Relaxed surfaces of NdSeThP3 (P21/m)

Miller indices refer to the conventional cell with roughly a = 5.7 Å, b = 5.6 Å, c = 17.4 Å, beta = 91.2°. A slab's termination, or an adsorbate's site, needn't be the most stable one. Unless it was free, the lattice is the bulk crystal's, which may come from another functional.

A (001) slab (4 Nd, 12 P, 4 Se and 4 Th atoms), relaxed in r2SCAN:
24
Lattice="5.6393 0 0 0 5.7 0 0 0 30.7881" pbc="T T F"
Se 1.41 0.348 7.723
Se 4.229 3.178 7.788
Nd 4.229 0.33 8.591
Nd 1.41 3.199 8.871
P 3.097 4.877 11.077
P 5.362 4.877 11.077
P 0.274 1.353 11.202
P 2.546 1.353 11.202
Th 4.229 3.025 13.559
Th 1.41 0.165 13.696
P 4.229 0.189 14.219
P 1.41 3.046 14.267
P 4.229 3.013 16.521
P 1.41 0.17 16.569
Th 4.229 0.194 17.092
Th 1.41 3.034 17.229
P 3.093 4.706 19.586
P 5.366 4.706 19.586
P 0.278 1.182 19.711
P 2.542 1.182 19.711
Nd 4.229 2.86 21.917
Nd 1.41 0.029 22.197
Se 1.41 2.881 23
Se 4.229 0.012 23.065

A (010) slab (8 Nd, 24 P, 8 Se and 8 Th atoms), relaxed in r2SCAN:
48
Lattice="5.7 0 0 -0.3591 17.3951 0 0 0 26.3499" pbc="T T F"
P 4.173 12.933 7.981
P 4.866 5.278 8.226
Se 2.902 1.277 8.817
Se -0.261 16.304 8.768
P 5.456 7.34 8.851
P 2.453 9.737 8.879
Th 5.287 10.448 8.905
Nd 0.054 1.888 9.045
Nd 2.627 15.304 8.981
Th 2.592 6.94 9.186
P 4.257 12.902 10.119
P 4.596 4.419 10.264
P 0.775 12.996 10.589
P 1.044 4.508 10.781
P 5.435 9.826 11.644
Th 2.595 10.566 11.651
Nd 5.357 15.497 11.659
Se 2.527 16.296 11.741
Se 0.03 1.167 11.786
Nd 2.885 2.152 11.762
Th 5.487 6.939 11.893
P 2.661 7.565 11.862
P 0.793 13.006 12.857
P 1.067 4.495 13.042
P 4.274 12.9 13.308
P 4.548 4.389 13.493
P 2.68 9.83 14.488
Th -0.146 10.456 14.457
Se 2.814 1.099 14.608
Nd 2.456 15.243 14.588
Se 5.311 16.228 14.564
Nd -0.016 1.898 14.69
Th 2.746 6.829 14.699
P -0.094 7.569 14.706
P 4.297 12.887 15.569
P 4.566 4.399 15.76
P 0.745 12.976 16.086
P 1.084 4.493 16.231
Th 2.749 10.455 17.164
Nd 5.287 15.507 17.305
Nd 2.714 2.091 17.369
Th 0.054 6.947 17.445
P 2.888 7.659 17.471
P -0.115 10.055 17.499
Se 2.438 16.118 17.533
Se 5.602 1.091 17.582
P 0.475 12.117 18.124
P 1.168 4.462 18.369

A (100) slab (8 Nd, 24 P, 8 Se and 8 Th atoms), relaxed in r2SCAN with the first 20 atoms held:
48
Lattice="5.6393 0 0 0 17.3988 0 0 0 25.3368" pbc="T T F"
Se 4.229 1.145 10.689
Nd 1.41 1.907 10.666
P 1.41 7.523 10.741
P 4.229 9.876 10.714
Th 1.41 10.397 10.677
Th 4.229 7.002 10.778
Nd 4.229 15.492 10.789
Se 1.41 16.253 10.766
P 0.276 4.406 11.828
P 2.544 4.406 11.828
P 0.274 12.922 11.809
P 2.545 12.922 11.809
Nd 4.229 2.175 13.509
Th 4.229 10.592 13.535
Se 1.41 1.172 13.553
Th 1.41 6.924 13.618
P 4.229 7.631 13.585
P 1.41 9.886 13.568
Nd 1.41 15.342 13.645
Se 4.229 16.344 13.6
Se 1.41 1.157 7.638
P 4.229 7.439 7.744
P 1.41 9.83 7.74
Se 4.229 16.155 7.666
Nd 4.229 1.784 8.021
Th 4.229 10.21 8.026
Th 1.41 7.038 8.085
Nd 1.41 15.47 8.13
P 3.1 4.451 9.594
P 5.359 4.451 9.594
P 3.098 13.008 9.576
P 5.361 13.008 9.576
P 3.094 13.092 15.146
P 5.365 13.092 15.146
P 3.093 4.58 15.162
P 5.366 4.58 15.162
Nd 1.41 1.953 16.339
Th 1.41 10.493 16.315
Se 4.229 1.217 16.394
Th 4.229 7.088 16.399
P 1.41 7.679 16.362
P 4.229 9.917 16.357
Nd 4.229 15.58 16.446
Se 1.41 16.37 16.488
P 0.305 4.531 17.291
P 2.515 4.531 17.291
P 0.303 13.056 17.281
P 2.517 13.056 17.281

A (201) slab (16 Nd, 48 P, 16 Se and 16 Th atoms), relaxed in r2SCAN with the first 36 atoms held:
96
Lattice="5.6393 0 0 0 35.3773 0 0 0 26.2246" pbc="T T F"
Se 4.229 16.594 11.223
Se 1.41 34.253 11.243
P 0.276 4.525 11.397
P 2.544 4.525 11.397
Nd 1.41 15.611 11.429
Nd 4.229 33.505 11.388
P 3.094 22.45 12.035
P 5.365 22.45 12.035
Th 4.229 10.906 12.086
Th 1.41 28.459 12.099
P 1.41 10.214 12.232
P 4.229 27.951 12.219
P 4.229 7.992 12.612
P 1.41 25.632 12.625
Th 4.229 25.124 12.745
Th 1.41 7.3 12.758
P 0.274 31.133 12.809
P 2.545 31.133 12.809
Nd 4.229 2.594 13.415
P 3.096 13.68 13.447
P 5.363 13.68 13.447
Nd 1.41 20.078 13.456
Se 1.41 1.612 13.621
Se 4.229 19.33 13.601
Se 1.41 17.082 14.046
Se 4.229 34.799 14.026
Nd 4.229 16.333 14.191
P 0.276 22.731 14.2
P 2.544 22.731 14.2
Nd 1.41 33.817 14.231
P 3.094 5.278 14.837
P 5.365 5.278 14.837
Th 1.41 11.287 14.902
Th 4.229 29.112 14.888
P 4.229 10.779 15.022
P 1.41 28.42 15.035
Se 1.41 0.662 7.846
Se 4.229 18.543 7.777
Nd 4.229 1.407 8.139
P 3.124 12.758 8.057
P 5.335 12.758 8.057
Nd 1.41 19.14 8.121
Se 4.229 33.699 8.226
Se 1.41 16.203 8.409
Nd 4.229 15.45 8.552
Nd 1.41 33.096 8.756
P 0.372 21.848 9.182
P 2.448 21.848 9.182
P 3.116 4.207 9.259
P 5.343 4.207 9.259
P 1.41 27.415 9.312
Th 1.41 10.325 9.376
P 4.229 9.737 9.463
Th 4.229 27.771 9.473
P 4.229 25.105 9.793
P 1.41 7.524 9.867
Th 4.229 6.993 9.961
Th 1.41 24.502 10.017
P 0.275 13.01 10.17
P 2.545 13.01 10.17
Nd 4.229 19.731 10.645
P 3.096 30.873 10.624
P 5.363 30.873 10.624
Nd 1.41 1.929 10.662
Se 4.229 1.078 10.881
Se 1.41 18.73 10.907
P 4.229 26.21 15.347
P 1.41 8.482 15.39
Th 4.229 7.886 15.528
Th 1.41 25.473 15.542
P 0.278 13.972 15.623
P 2.542 13.972 15.623
P 3.095 31.809 16.091
P 5.363 31.809 16.091
Nd 4.229 20.739 16.206
Nd 1.41 2.815 16.274
Se 4.229 2.095 16.434
Se 1.41 19.857 16.527
Nd 1.41 17.01 16.816
Se 1.41 35.286 16.912
P 0.297 5.568 16.979
P 2.523 5.568 16.979
Nd 4.229 34.462 16.96
Se 4.229 17.461 17.122
P 3.191 23.331 17.091
P 5.268 23.331 17.091
Th 4.229 11.626 17.585
Th 1.41 29.361 17.688
P 4.229 28.815 17.764
P 1.41 11.258 17.938
Th 1.41 8.439 18.095
Th 4.229 26.075 18.107
P 0.304 32.067 18.205
P 2.515 32.067 18.205
P 4.229 8.935 18.304
P 1.41 26.505 18.314

A (10-1) slab (8 Nd, 24 P, 8 Se and 8 Th atoms), relaxed in r2SCAN with the first 18 atoms held:
48
Lattice="5.6393 0 0 0 18.1966 0 0 0 26.7308" pbc="T T F"
Th 1.41 5.671 12.402
Nd 4.229 14.693 12.398
P 4.229 6.352 12.592
P 0.274 11.933 12.562
P 2.545 11.933 12.562
Se 1.41 15.424 12.615
P 3.094 2.917 13.312
P 5.365 2.917 13.312
P 1.41 8.499 13.282
Se 4.229 17.623 13.259
Nd 1.41 0.157 13.476
Th 4.229 9.18 13.472
Nd 1.41 13.656 15.063
Th 4.229 4.961 15.177
P 1.41 5.467 15.306
Se 4.229 14.623 15.335
P 0.276 2.166 15.362
P 2.544 2.166 15.362
Se 4.229 1.036 7.682
Nd 1.41 2.011 8.039
P 3.116 4.549 8.064
P 5.343 4.549 8.064
Th 4.229 6.637 9.794
Nd 1.41 15.322 9.841
Se 4.229 16.144 9.767
P 1.41 7.169 9.936
P 0.269 3.794 10.069
P 2.551 3.794 10.069
Se 1.41 0.154 10.403
P 3.097 12.697 10.547
P 5.362 12.697 10.547
Nd 4.229 1.062 10.565
P 4.229 9.35 10.602
Th 1.41 9.836 10.734
P 3.092 10.965 15.948
P 5.367 10.965 15.948
P 4.229 7.695 15.983
Nd 4.229 17.642 16.006
Th 1.41 8.265 16.107
Se 1.41 16.866 16.087
Th 1.41 4.385 17.786
Nd 4.229 12.926 17.765
P 0.275 10.22 17.991
P 2.545 10.22 17.991
P 4.229 4.66 18.142
Se 1.41 13.786 18.078
Th 4.229 7.449 18.671
P 1.41 6.917 18.883

A (20-1) slab (16 Nd, 48 P, 16 Se and 16 Th atoms), relaxed in r2SCAN with the first 36 atoms held:
96
Lattice="5.6393 0 0 0 35.1451 0 0 0 26.2255" pbc="T T F"
Se 1.41 0.698 11.13
Se 4.229 18.305 11.12
Nd 4.229 1.695 11.249
Nd 1.41 19.06 11.221
P 0.274 12.576 11.314
P 2.545 12.576 11.314
P 3.096 30.168 11.993
P 5.363 30.168 11.993
Th 1.41 6.364 12.127
P 4.229 7.066 12.209
Th 4.229 24.07 12.157
P 1.41 24.59 12.205
P 1.41 9.294 12.557
Th 4.229 9.997 12.64
P 4.229 26.916 12.561
Th 1.41 27.436 12.609
P 0.276 21.337 12.773
P 2.544 21.337 12.773
P 3.094 3.785 13.452
P 5.365 3.785 13.452
Nd 1.41 14.666 13.518
Nd 4.229 32.445 13.545
Se 4.229 15.662 13.636
Se 1.41 33.201 13.646
Se 4.229 0.328 13.941
Nd 1.41 1.084 14.042
Se 1.41 17.867 13.951
Nd 4.229 18.863 14.07
P 0.274 29.744 14.135
P 2.545 29.744 14.135
P 3.096 12.192 14.814
P 5.363 12.192 14.814
Th 1.41 23.532 14.948
Th 4.229 6.093 14.979
P 1.41 6.613 15.027
P 4.229 24.235 15.03
Se 4.229 16.392 7.792
Se 1.41 33.904 7.798
P 3.121 4.465 8.003
P 5.338 4.465 8.003
Se 1.41 18.762 8.127
Nd 1.41 15.596 8.163
Nd 4.229 33.152 8.164
Se 4.229 0.973 8.283
Nd 1.41 1.817 8.428
Nd 4.229 19.292 8.566
P 0.361 30.478 9.096
P 2.458 30.478 9.096
P 3.095 13.035 9.194
P 5.364 13.035 9.194
P 4.229 25.049 9.245
Th 4.229 6.848 9.394
P 1.41 7.426 9.444
Th 1.41 24.593 9.47
P 4.229 9.681 9.763
Th 1.41 10.176 9.837
P 1.41 27.292 9.754
Th 4.229 27.933 9.896
P 0.278 4.11 10.103
P 2.542 4.11 10.103
P 3.098 21.745 10.603
P 5.361 21.745 10.603
Nd 1.41 32.709 10.728
Nd 4.229 15.228 10.753
Se 1.41 16.077 10.886
Se 4.229 33.696 10.905
P 4.229 8.93 15.34
P 1.41 26.442 15.307
Th 1.41 9.53 15.387
Th 4.229 27.19 15.425
P 0.278 3.352 15.611
P 2.542 3.352 15.611
P 3.096 21.012 16.132
P 5.363 21.012 16.132
Nd 4.229 14.562 16.347
Nd 1.41 31.912 16.291
Se 4.229 32.846 16.523
Se 1.41 15.247 16.55
Nd 4.229 0.619 16.702
Se 4.229 17.5 16.786
Nd 1.41 18.279 16.841
P 0.277 11.753 16.937
P 2.543 11.753 16.937
Se 1.41 35.104 17.041
P 3.181 29.435 17.05
P 5.278 29.435 17.05
Th 1.41 5.949 17.651
Th 4.229 23.341 17.736
P 1.41 23.966 17.785
P 4.229 6.285 17.94
Th 4.229 9.131 18.033
Th 1.41 26.701 18.022
P 0.301 20.652 18.231
P 2.519 20.652 18.231
P 1.41 8.622 18.323
P 4.229 26.161 18.291

A (201) slab (16 Nd, 48 P, 16 Se and 16 Th atoms), relaxed in r2SCAN with the first 36 atoms held:
96
Lattice="5.6393 0 0 0 35.3773 0 0 0 27.5545" pbc="T T F"
Nd 4.229 2.594 11.993
P 3.096 13.68 12.025
P 5.363 13.68 12.025
Nd 1.41 20.078 12.034
Se 1.41 1.612 12.199
Se 4.229 19.33 12.179
Se 1.41 17.082 12.624
Se 4.229 34.799 12.604
Nd 4.229 16.333 12.769
P 0.276 22.731 12.778
P 2.544 22.731 12.778
Nd 1.41 33.817 12.809
P 3.094 5.278 13.415
P 5.365 5.278 13.415
Th 1.41 11.287 13.48
Th 4.229 29.112 13.466
P 4.229 10.779 13.6
P 1.41 28.42 13.613
P 1.41 8.461 14.005
P 4.229 26.197 13.993
Th 4.229 7.953 14.126
Th 1.41 25.505 14.139
P 0.274 13.961 14.19
P 2.545 13.961 14.19
Nd 1.41 2.906 14.836
Nd 4.229 20.8 14.796
P 3.096 31.886 14.827
P 5.363 31.886 14.827
Se 4.229 2.158 14.981
Se 1.41 19.818 15.002
Se 4.229 17.628 15.406
Se 1.41 35.287 15.427
P 0.276 5.56 15.581
P 2.544 5.56 15.581
Nd 1.41 16.645 15.612
Nd 4.229 34.539 15.572
P 4.229 9.926 7.919
P 3.125 4.361 8.012
P 5.334 4.361 8.012
Th 1.41 10.366 8.121
P 1.41 7.615 8.437
Th 4.229 7.073 8.527
Se 1.41 18.928 9.15
P 0.373 13.11 9.161
P 2.446 13.11 9.161
Se 4.229 1.157 9.332
Nd 1.41 1.953 9.258
Nd 4.229 19.541 9.422
P 3.126 30.898 9.452
P 5.333 30.898 9.452
Se 4.229 16.627 9.725
Se 1.41 34.332 9.81
Nd 1.41 15.749 9.994
Nd 4.229 33.604 9.968
P 0.275 4.611 10.126
P 2.544 4.611 10.126
P 3.114 22.422 10.647
P 5.345 22.422 10.647
Th 4.229 10.952 10.686
Th 1.41 28.498 10.753
P 1.41 10.201 10.876
P 4.229 27.914 10.876
P 4.229 8.007 11.196
P 1.41 25.719 11.249
Th 1.41 7.296 11.294
Th 4.229 25.146 11.349
P 0.275 31.183 11.561
P 2.545 31.183 11.561
Th 4.229 11.925 16.208
P 3.094 23.41 16.217
P 5.365 23.41 16.217
Th 1.41 29.53 16.256
P 1.41 11.319 16.436
P 4.229 28.922 16.413
Th 1.41 8.662 16.75
P 1.41 26.685 16.765
P 4.229 9 16.918
Th 4.229 26.028 16.897
P 0.281 32.21 17.027
P 2.539 32.21 17.027
P 3.191 14.55 17.133
P 5.268 14.55 17.133
Nd 4.229 3.409 17.431
Nd 1.41 20.939 17.684
Se 4.229 20.214 17.862
Se 1.41 2.782 18.012
Nd 4.229 17.241 18.17
Nd 1.41 35.13 18.16
Se 4.229 0.421 18.423
P 0.297 23.698 18.359
P 2.523 23.698 18.359
Se 1.41 17.909 18.476
Th 4.229 29.753 18.977
P 1.41 29.427 19.313
Th 1.41 26.599 19.459
P 4.229 27.072 19.69

A (20-1) slab (16 Nd, 48 P, 16 Se and 16 Th atoms), relaxed in r2SCAN with the first 48 atoms held:
96
Lattice="5.6393 0 0 0 35.1451 0 0 0 28.9131" pbc="T T F"
P 3.096 30.168 11.993
P 5.363 30.168 11.993
Th 1.41 6.364 12.127
P 4.229 7.066 12.209
Th 4.229 24.07 12.157
P 1.41 24.59 12.205
P 1.41 9.294 12.557
Th 4.229 9.997 12.64
P 4.229 26.916 12.561
Th 1.41 27.436 12.609
P 0.276 21.337 12.773
P 2.544 21.337 12.773
P 3.094 3.785 13.452
P 5.365 3.785 13.452
Nd 1.41 14.666 13.518
Nd 4.229 32.445 13.545
Se 4.229 15.662 13.636
Se 1.41 33.201 13.646
Se 4.229 0.328 13.941
Nd 1.41 1.084 14.042
Se 1.41 17.867 13.951
Nd 4.229 18.863 14.07
P 0.274 29.744 14.135
P 2.545 29.744 14.135
P 3.096 12.192 14.814
P 5.363 12.192 14.814
Th 1.41 23.532 14.948
Th 4.229 6.093 14.979
P 1.41 6.613 15.027
P 4.229 24.235 15.03
P 4.229 8.94 15.382
Th 1.41 9.459 15.43
P 1.41 26.463 15.379
Th 4.229 27.165 15.461
P 0.276 3.361 15.594
P 2.544 3.361 15.594
P 3.094 20.954 16.274
P 5.365 20.954 16.274
Nd 1.41 31.834 16.339
Nd 4.229 14.469 16.366
Se 1.41 15.224 16.467
Se 4.229 32.831 16.457
Se 4.229 17.497 16.762
Se 1.41 35.035 16.773
Nd 4.229 0.887 16.891
Nd 1.41 18.252 16.864
P 0.274 11.768 16.956
P 2.545 11.768 16.956
P 3.115 4.597 8.021
P 5.344 4.597 8.021
Se 4.229 1.073 8.196
Nd 1.41 2.087 8.392
Th 4.229 6.931 9.399
P 3.123 12.949 9.4
P 5.336 12.949 9.4
P 1.41 7.498 9.459
P 4.229 9.712 9.807
Th 1.41 10.292 9.872
P 0.268 4.163 10.121
P 2.551 4.163 10.121
P 3.128 21.72 10.69
P 5.331 21.72 10.69
Se 4.229 33.481 10.725
Nd 4.229 15.324 10.762
Se 1.41 16.054 10.82
Nd 1.41 32.683 10.919
Se 1.41 0.618 11.01
Nd 4.229 1.54 11.049
Se 4.229 18.289 11.089
Nd 1.41 19.038 11.223
P 0.273 12.562 11.497
P 2.546 12.562 11.497
Th 1.41 5.86 17.621
P 3.091 29.306 17.628
P 5.368 29.306 17.628
Th 4.229 23.215 17.778
P 1.41 23.798 17.85
P 4.229 6.172 17.979
Th 4.229 8.985 18.079
P 4.229 26.061 18.158
Th 1.41 26.667 18.205
P 1.41 8.545 18.362
P 0.28 20.501 18.458
P 2.539 20.501 18.458
Nd 1.41 14.185 19.002
Nd 4.229 31.523 19.117
Se 1.41 32.434 19.313
Se 4.229 14.713 19.477
Nd 4.229 17.848 19.489
Se 1.41 17.096 19.84
P 0.274 28.888 19.763
P 2.546 28.888 19.763
Th 1.41 23.082 20.46
P 4.229 23.395 20.766
Th 4.229 26.233 20.851
P 1.41 25.754 21.155

A (101) slab (8 Nd, 24 P, 8 Se and 8 Th atoms), relaxed in r2SCAN with the first 24 atoms held:
48
Lattice="5.6393 0 0 0 18.4202 0 0 0 25.0617" pbc="T T F"
Nd 1.41 1.794 10.572
Th 4.229 10.941 10.614
Se 4.229 1.077 10.829
P 0.276 4.53 10.904
P 2.544 4.53 10.904
P 1.41 10.28 10.864
P 3.096 13.89 11.537
P 5.363 13.89 11.537
P 4.229 8.141 11.578
Se 1.41 17.343 11.612
Th 1.41 7.479 11.828
Nd 4.229 16.626 11.869
Nd 4.229 2.928 13.193
Th 1.41 11.746 13.339
Se 1.41 1.989 13.545
P 4.229 11.262 13.535
P 0.274 14.498 13.634
P 2.545 14.498 13.634
P 3.094 5.798 14.19
P 5.365 5.798 14.19
P 1.41 9.033 14.289
Se 4.229 18.306 14.279
Th 4.229 8.549 14.485
Nd 1.41 17.367 14.631
Se 1.41 0.227 7.891
P 4.229 9.483 8.042
Nd 4.229 0.882 8.074
Th 1.41 9.945 8.15
P 3.116 3.939 8.836
P 5.343 3.939 8.836
P 0.378 12.881 8.774
P 2.442 12.881 8.774
Se 4.229 16.459 8.811
P 1.41 7.297 8.919
Th 4.229 6.761 9.097
Nd 1.41 15.623 9.214
Nd 1.41 3.579 16.01
Th 4.229 12.715 15.977
P 1.41 12.125 16.236
Se 4.229 2.83 16.297
P 0.298 6.371 16.262
P 2.521 6.371 16.262
P 3.197 15.495 16.401
P 5.262 15.495 16.401
Th 1.41 9.498 16.976
P 4.229 9.988 17.086
Nd 4.229 18.377 17.058
Se 1.41 0.624 17.252

A (10-3) slab (12 Nd, 36 P, 12 Se and 12 Th atoms), relaxed in r2SCAN with the first 38 atoms held:
72
Lattice="5.6393 0 0 0 24.1422 0 0 0 30.4805" pbc="T T F"
Th 4.229 4.908 12.02
P 1.41 5.302 12.363
Th 4.229 9.443 12.403
Se 4.229 17.411 12.415
Nd 1.41 21.58 12.44
P 0.274 12.31 12.834
P 2.545 12.31 12.834
P 3.094 24.117 13.54
P 5.365 24.117 13.54
Nd 4.229 14.847 13.933
Th 1.41 2.842 13.971
P 4.229 6.983 14.011
Se 1.41 19.016 13.959
P 4.229 3.364 14.448
Th 1.41 7.376 14.353
Se 1.41 15.401 14.457
Nd 4.229 19.755 14.637
P 0.276 22.521 15.03
P 2.544 22.521 15.03
P 3.096 9.953 15.45
P 5.363 9.953 15.45
Nd 1.41 12.719 15.843
P 1.41 4.968 16.033
Se 4.229 17.073 16.024
Th 4.229 0.956 16.127
P 1.41 1.35 16.47
Th 4.229 5.49 16.51
Se 4.229 13.458 16.522
Nd 1.41 17.627 16.547
P 0.274 8.358 16.941
P 2.545 8.358 16.941
P 3.094 20.164 17.647
P 5.365 20.164 17.647
Nd 4.229 10.895 18.04
P 4.229 3.03 18.118
Se 1.41 15.063 18.066
Th 1.41 23.031 18.078
Th 1.41 3.424 18.46
Se 4.229 0.625 7.829
Th 4.229 9.039 8.131
P 1.41 9.112 8.139
Nd 1.41 1.329 8.459
P 3.097 3.944 9.443
P 5.362 3.944 9.443
P 4.229 10.998 9.876
Se 1.41 22.973 9.866
Th 1.41 6.758 9.987
P 4.229 7.303 10.2
Th 1.41 11.306 10.29
Nd 4.229 23.764 10.593
P 0.276 2.387 10.948
P 2.543 2.387 10.948
P 3.091 13.887 11.35
P 5.368 13.887 11.35
Se 4.229 20.986 11.771
P 1.41 8.964 11.881
Nd 1.41 16.68 12.029
Nd 4.229 15.913 18.511
P 4.229 23.51 18.496
Se 1.41 11.485 18.667
P 0.304 18.585 19.062
P 2.516 18.585 19.062
P 3.095 5.962 19.496
P 5.364 5.962 19.496
Nd 1.41 8.7 19.901
P 1.41 0.88 20.196
Th 4.229 1.432 20.317
Se 4.229 9.5 20.599
P 0.277 4.41 21.004
P 2.543 4.41 21.004
Nd 4.229 6.972 22.009
Se 1.41 7.715 22.636

A (10-2) slab (12 Nd, 36 P, 12 Se and 12 Th atoms), relaxed in r2SCAN with the first 32 atoms held:
72
Lattice="5.6393 0 0 0 20.6032 0 0 0 30.3532" pbc="T T F"
P 0.276 3.061 12.061
P 2.544 3.061 12.061
Th 4.229 10.325 12.093
Nd 4.229 0.273 12.227
Nd 4.229 15.926 12.516
Th 4.229 5.805 12.622
P 1.41 6.26 12.88
Se 1.41 16.573 12.918
Se 4.229 18.524 14.121
P 4.229 8.235 14.159
Th 1.41 8.689 14.417
Nd 1.41 19.171 14.523
Nd 1.41 14.221 14.812
Th 1.41 4.169 14.946
P 3.096 11.433 14.978
P 5.363 11.433 14.978
P 3.094 1.273 15.095
P 5.365 1.273 15.095
P 4.229 4.776 15.309
Se 4.229 15.081 15.329
P 1.41 6.664 16.542
Se 1.41 16.962 16.522
P 0.274 10.166 16.757
P 2.545 10.166 16.757
P 0.276 0.007 16.874
P 2.544 0.007 16.874
Th 4.229 7.271 16.906
Nd 4.229 17.822 17.04
Nd 4.229 12.872 17.328
Th 4.229 2.751 17.435
P 1.41 3.205 17.692
Se 1.41 13.519 17.731
P 1.41 9.143 7.973
Th 4.229 9.066 7.988
Se 4.229 0.933 9.262
P 4.229 11.336 9.304
Th 1.41 11.716 9.657
Nd 1.41 1.699 9.758
P 3.09 14.444 10.196
P 5.369 14.444 10.196
Nd 1.41 17.255 10.245
P 3.098 4.338 10.301
P 5.361 4.338 10.301
Th 1.41 7.203 10.259
Se 4.229 18.023 10.346
P 4.229 7.775 10.359
Se 1.41 20.028 11.613
P 1.41 9.737 11.673
P 0.272 13.195 11.966
P 2.548 13.195 11.966
P 4.229 5.189 18.917
Se 4.229 15.49 18.863
Th 1.41 5.641 19.226
Nd 1.41 16.18 19.315
Th 1.41 1.172 19.749
P 3.092 8.357 19.773
P 5.367 8.357 19.773
Nd 1.41 11.288 19.876
P 3.108 18.956 19.946
P 5.351 18.956 19.946
P 4.229 1.717 20.076
Se 4.229 12.051 20.311
P 1.41 3.526 21.448
Th 4.229 4.109 21.434
P 0.275 7.071 21.526
P 2.545 7.071 21.526
Se 1.41 14.07 21.497
Nd 4.229 14.944 21.597
P 0.306 17.636 21.594
P 2.513 17.636 21.594
Nd 4.229 9.68 22.112
Se 1.41 10.462 22.682
